Relaxed structures: P-3m1 HfS2(0001) on I4/mmm Ba2ZnN2(101)

10 cells of HfS2(0001) on 4 of Ba2ZnN2(101), with [1-210] along [1-1-1]; the film is strained by +1.5% and −2.9% in the plane and +0.9% along its normal. The learned potential PET-MAD placed the film on the substrate, for up to three pairs of terminations. DFT then relaxed up to 6 Å on each side of the interface, with the rest of the substrate held and the rest of the film rigid, and the same atoms of each slab alone.

The interface (48 Ba, 40 Hf, 48 N, 80 S and 24 Zn atoms), relaxed in r2SCAN+rVV10:
240
Lattice="2.0729 6.7816 0 -14.5102 6.7816 0 0 0 60.48" pbc="T T F"
Ba -4.145 2.487 7.423
Ba 0.001 2.487 7.423
Ba -10.363 9.268 7.423
Ba -6.218 9.268 7.423
N -8.291 4.718 8.584
N -4.145 4.718 8.584
N 0.001 4.718 8.584
Zn -12.437 6.517 8.606
Zn -8.291 6.517 8.606
Zn -4.145 6.517 8.606
Zn 0 6.517 8.606
N -10.363 11.5 8.584
N -2.074 1.563 8.889
N -12.438 8.344 8.889
N -8.292 8.344 8.889
N -4.147 8.344 8.889
Ba -6.219 3.998 10.11
Ba -2.073 3.998 10.11
Ba -12.438 10.78 10.11
Ba -8.292 10.78 10.11
Ba 0 0.941 11.257
Ba -10.365 7.723 11.257
Ba -6.219 7.723 11.257
Ba -2.073 7.723 11.257
N -4.151 3.298 12.188
N -0.005 3.298 12.188
N -10.369 10.08 12.188
N -6.224 10.08 12.188
Zn -8.292 5.069 12.633
Zn -4.146 5.069 12.633
Zn 0 5.069 12.633
Zn -10.364 11.851 12.633
N -12.437 6.806 13.191
N -8.292 6.806 13.191
N -4.146 6.806 13.191
N 0 6.806 13.191
Ba -2.073 2.525 13.994
Ba -12.437 9.307 13.994
Ba -8.291 9.307 13.994
Ba -4.146 9.307 13.994
Ba -10.364 6.345 15.22
Ba -6.219 6.345 15.22
Ba -2.073 6.345 15.22
Ba -12.437 13.127 15.22
N -4.146 2.065 16.023
N 0 2.065 16.023
N -10.364 8.846 16.023
N -6.219 8.846 16.023
Zn -4.146 3.802 16.58
Zn 0 3.802 16.58
Zn -10.364 10.583 16.58
Zn -6.219 10.583 16.58
N -8.291 5.539 17.138
N -4.146 5.539 17.138
N 0 5.539 17.138
N -10.364 12.32 17.138
Ba -2.073 1.258 17.941
Ba -12.437 8.04 17.941
Ba -8.292 8.04 17.941
Ba -4.146 8.04 17.941
Ba -10.364 5.078 19.167
Ba -6.219 5.078 19.167
Ba -2.073 5.078 19.167
Ba -12.437 11.86 19.167
N 0 0.797 19.97
N -10.364 7.579 19.97
N -6.219 7.579 19.97
N -2.073 7.579 19.97
Zn -4.146 2.534 20.528
Zn 0 2.534 20.528
Zn -10.364 9.316 20.528
Zn -6.219 9.316 20.528
N -8.292 4.271 21.085
N -4.146 4.271 21.085
N 0 4.271 21.085
N -10.364 11.053 21.085
Ba -12.437 6.773 21.888
Ba -8.292 6.773 21.888
Ba -4.146 6.773 21.888
Ba 0 6.773 21.888
Ba -6.219 3.811 23.114
Ba -2.073 3.811 23.114
Ba -12.437 10.592 23.114
Ba -8.292 10.592 23.114
N -10.364 6.312 23.918
N -6.219 6.312 23.918
N -2.073 6.312 23.918
N -12.437 13.094 23.918
Zn 0 1.267 24.475
Zn -10.364 8.049 24.475
Zn -6.219 8.049 24.475
Zn -2.073 8.049 24.475
N -4.145 3.035 24.889
N 0.002 3.033 24.893
N -10.368 9.818 24.881
N -6.222 9.818 24.882
Ba -8.295 5.417 25.93
Ba -4.158 5.419 25.919
Ba -0.008 5.443 25.905
Ba -10.361 12.228 25.911
Ba -2.063 2.399 27.031
Ba -8.304 9.146 26.961
Ba -4.153 9.133 27.002
Ba -12.445 9.212 26.989
N -6.264 4.724 28.147
N -2.077 4.815 28.118
N -8.311 11.553 28.101
N -12.415 11.668 28.084
Zn -10.379 6.579 28.443
N -6.253 8.321 28.378
N -10.382 8.373 28.383
N -2.078 8.408 28.441
N 0.025 1.704 28.479
Zn -6.264 6.532 28.464
Zn -2.084 6.617 28.461
Zn -12.404 13.469 28.459
Ba -6.301 10.548 29.747
Ba -10.391 10.637 29.708
Ba -4.168 3.895 29.755
Ba 0.03 4.022 29.755
S -1.302 2.869 32.435
S -0.238 6.264 32.419
S -13.275 6.94 32.371
S -9.725 7.649 32.392
S -12.247 10.329 32.381
S -8.643 11.015 32.411
S -7.201 4.927 32.49
S -3.738 5.609 32.497
S -6.203 8.337 32.46
S -2.721 8.993 32.492
Hf -2.796 1.494 33.938
Hf -11.28 6.288 33.857
Hf -7.765 6.974 33.915
Hf -13.772 8.946 33.877
Hf -10.226 9.643 33.9
Hf -12.726 12.37 33.879
Hf -5.246 4.234 34.019
Hf -1.733 4.9 33.956
Hf -4.248 7.632 33.971
Hf -6.691 10.341 33.984
S -0.774 0.805 35.336
S 0.281 4.188 35.33
S -9.308 5.603 35.346
S -11.777 8.286 35.317
S -10.727 11.677 35.301
S -3.246 3.514 35.403
S -5.787 6.272 35.4
S -2.235 6.915 35.39
S -8.268 8.979 35.373
S -4.727 9.645 35.43
S -1.298 2.832 38.358
S -7.31 4.866 38.358
S -3.786 5.545 38.358
S -0.262 6.223 38.358
S -13.321 6.901 38.358
S -9.797 7.579 38.358
S -6.273 8.257 38.358
S -2.749 8.935 38.358
S -12.285 10.292 38.358
S -8.761 10.97 38.358
Hf -2.839 1.466 39.806
Hf -5.326 4.179 39.806
Hf -1.802 4.857 39.806
Hf -11.338 6.213 39.806
Hf -7.814 6.892 39.806
Hf -4.29 7.57 39.806
Hf -13.825 8.926 39.806
Hf -10.301 9.604 39.806
Hf -6.777 10.282 39.806
Hf -12.789 12.317 39.806
S -0.853 0.778 41.254
S -3.34 3.491 41.254
S 0.184 4.169 41.254
S -9.352 5.525 41.254
S -5.828 6.203 41.254
S -2.304 6.881 41.254
S -11.839 8.238 41.254
S -8.315 8.916 41.254
S -4.791 9.594 41.254
S -10.803 11.629 41.254
S -1.298 2.832 44.296
S -7.31 4.866 44.296
S -3.786 5.545 44.296
S -0.262 6.223 44.296
S -13.321 6.901 44.296
S -9.797 7.579 44.296
S -6.273 8.257 44.296
S -2.749 8.935 44.296
S -12.285 10.292 44.296
S -8.761 10.97 44.296
Hf -2.839 1.466 45.744
Hf -5.326 4.179 45.744
Hf -1.802 4.857 45.744
Hf -11.338 6.213 45.744
Hf -7.814 6.892 45.744
Hf -4.29 7.57 45.744
Hf -13.825 8.926 45.744
Hf -10.301 9.604 45.744
Hf -6.777 10.282 45.744
Hf -12.789 12.317 45.744
S -0.853 0.778 47.192
S -3.34 3.491 47.192
S 0.184 4.169 47.192
S -9.352 5.525 47.192
S -5.828 6.203 47.192
S -2.304 6.881 47.192
S -11.839 8.238 47.192
S -8.315 8.916 47.192
S -4.791 9.594 47.192
S -10.803 11.629 47.192
S -1.356 2.807 50.205
S -7.367 4.841 50.205
S -3.843 5.519 50.205
S -0.319 6.198 50.205
S -13.378 6.876 50.205
S -9.854 7.554 50.205
S -6.331 8.232 50.205
S -2.807 8.91 50.205
S -12.342 10.267 50.205
S -8.818 10.945 50.205
Hf -2.896 1.447 51.652
Hf 0.629 2.125 51.652
Hf -5.383 4.16 51.652
Hf -1.859 4.838 51.652
Hf 1.665 5.516 51.652
Hf -11.394 6.194 51.652
Hf -7.87 6.872 51.652
Hf -4.347 7.551 51.652
Hf -10.358 9.585 51.652
Hf -6.834 10.263 51.652
S -0.915 0.753 53.1
S -3.403 3.466 53.1
S 0.121 4.144 53.1
S -9.414 5.5 53.1
S -5.89 6.178 53.1
S -2.366 6.856 53.1
S -11.902 8.213 53.1
S -8.378 8.891 53.1
S -4.854 9.569 53.1
S -10.865 11.603 53.1

The strained slab of P-3m1 HfS2(0001) alone (40 Hf and 80 S atoms), relaxed in r2SCAN+rVV10:
120
Lattice="2.0729 6.7816 0 -14.5102 6.7816 0 0 0 34.56" pbc="T T F"
S -1.222 2.881 6.961
S -7.234 4.916 6.962
S -3.71 5.594 6.962
S -0.185 6.271 6.962
S -13.245 6.949 6.962
S -9.722 7.627 6.963
S -6.197 8.306 6.962
S -2.673 8.983 6.962
S -12.209 10.341 6.962
S -8.685 11.019 6.962
Hf -2.762 1.511 8.41
Hf -5.248 4.224 8.409
Hf -1.726 4.901 8.41
Hf -11.262 6.259 8.412
Hf -7.736 6.937 8.41
Hf -4.214 7.616 8.412
Hf -13.748 8.972 8.409
Hf -10.224 9.649 8.411
Hf -6.701 10.329 8.409
Hf -12.713 12.363 8.411
S -0.779 0.829 9.856
S -3.267 3.541 9.856
S 0.257 4.219 9.856
S -9.277 5.576 9.857
S -5.754 6.254 9.856
S -2.23 6.932 9.856
S -11.766 8.289 9.856
S -8.241 8.967 9.856
S -4.717 9.646 9.855
S -10.729 11.679 9.857
S -1.306 2.845 12.857
S -7.317 4.879 12.857
S -3.793 5.557 12.857
S -0.269 6.235 12.857
S -13.328 6.914 12.857
S -9.805 7.592 12.857
S -6.281 8.27 12.857
S -2.757 8.948 12.857
S -12.292 10.304 12.857
S -8.768 10.982 12.857
Hf -2.846 1.479 14.305
Hf -5.333 4.192 14.305
Hf -1.81 4.87 14.305
Hf -11.345 6.226 14.305
Hf -7.821 6.904 14.305
Hf -4.297 7.582 14.305
Hf -13.832 8.939 14.305
Hf -10.308 9.617 14.305
Hf -6.784 10.295 14.305
Hf -12.796 12.33 14.305
S -0.86 0.791 15.754
S -3.348 3.503 15.754
S 0.176 4.181 15.754
S -9.359 5.538 15.754
S -5.835 6.216 15.754
S -2.311 6.894 15.754
S -11.847 8.251 15.754
S -8.323 8.929 15.754
S -4.799 9.607 15.754
S -10.81 11.641 15.754
S -1.306 2.845 18.795
S -7.317 4.879 18.795
S -3.793 5.557 18.795
S -0.269 6.235 18.795
S -13.328 6.914 18.795
S -9.805 7.592 18.795
S -6.281 8.27 18.795
S -2.757 8.948 18.795
S -12.292 10.304 18.795
S -8.768 10.982 18.795
Hf -2.846 1.479 20.243
Hf -5.333 4.192 20.243
Hf -1.81 4.87 20.243
Hf -11.345 6.226 20.243
Hf -7.821 6.904 20.243
Hf -4.297 7.582 20.243
Hf -13.832 8.939 20.243
Hf -10.308 9.617 20.243
Hf -6.784 10.295 20.243
Hf -12.796 12.33 20.243
S -0.86 0.791 21.692
S -3.348 3.503 21.692
S 0.176 4.181 21.692
S -9.359 5.538 21.692
S -5.835 6.216 21.692
S -2.311 6.894 21.692
S -11.847 8.251 21.692
S -8.323 8.929 21.692
S -4.799 9.607 21.692
S -10.81 11.641 21.692
S -1.363 2.82 24.704
S -7.374 4.854 24.704
S -3.85 5.532 24.704
S -0.326 6.21 24.704
S -13.386 6.889 24.704
S -9.862 7.567 24.704
S -6.338 8.245 24.704
S -2.814 8.923 24.704
S -12.349 10.279 24.704
S -8.825 10.958 24.704
Hf -2.903 1.46 26.151
Hf 0.621 2.138 26.151
Hf -5.39 4.172 26.151
Hf -1.866 4.851 26.151
Hf 1.658 5.529 26.151
Hf -11.402 6.207 26.151
Hf -7.878 6.885 26.151
Hf -4.354 7.563 26.151
Hf -10.365 9.598 26.151
Hf -6.841 10.276 26.151
S -0.923 0.766 27.599
S -3.41 3.478 27.599
S 0.114 4.156 27.599
S -9.422 5.513 27.599
S -5.898 6.191 27.599
S -2.374 6.869 27.599
S -11.909 8.225 27.599
S -8.385 8.903 27.599
S -4.861 9.582 27.599
S -10.873 11.616 27.599
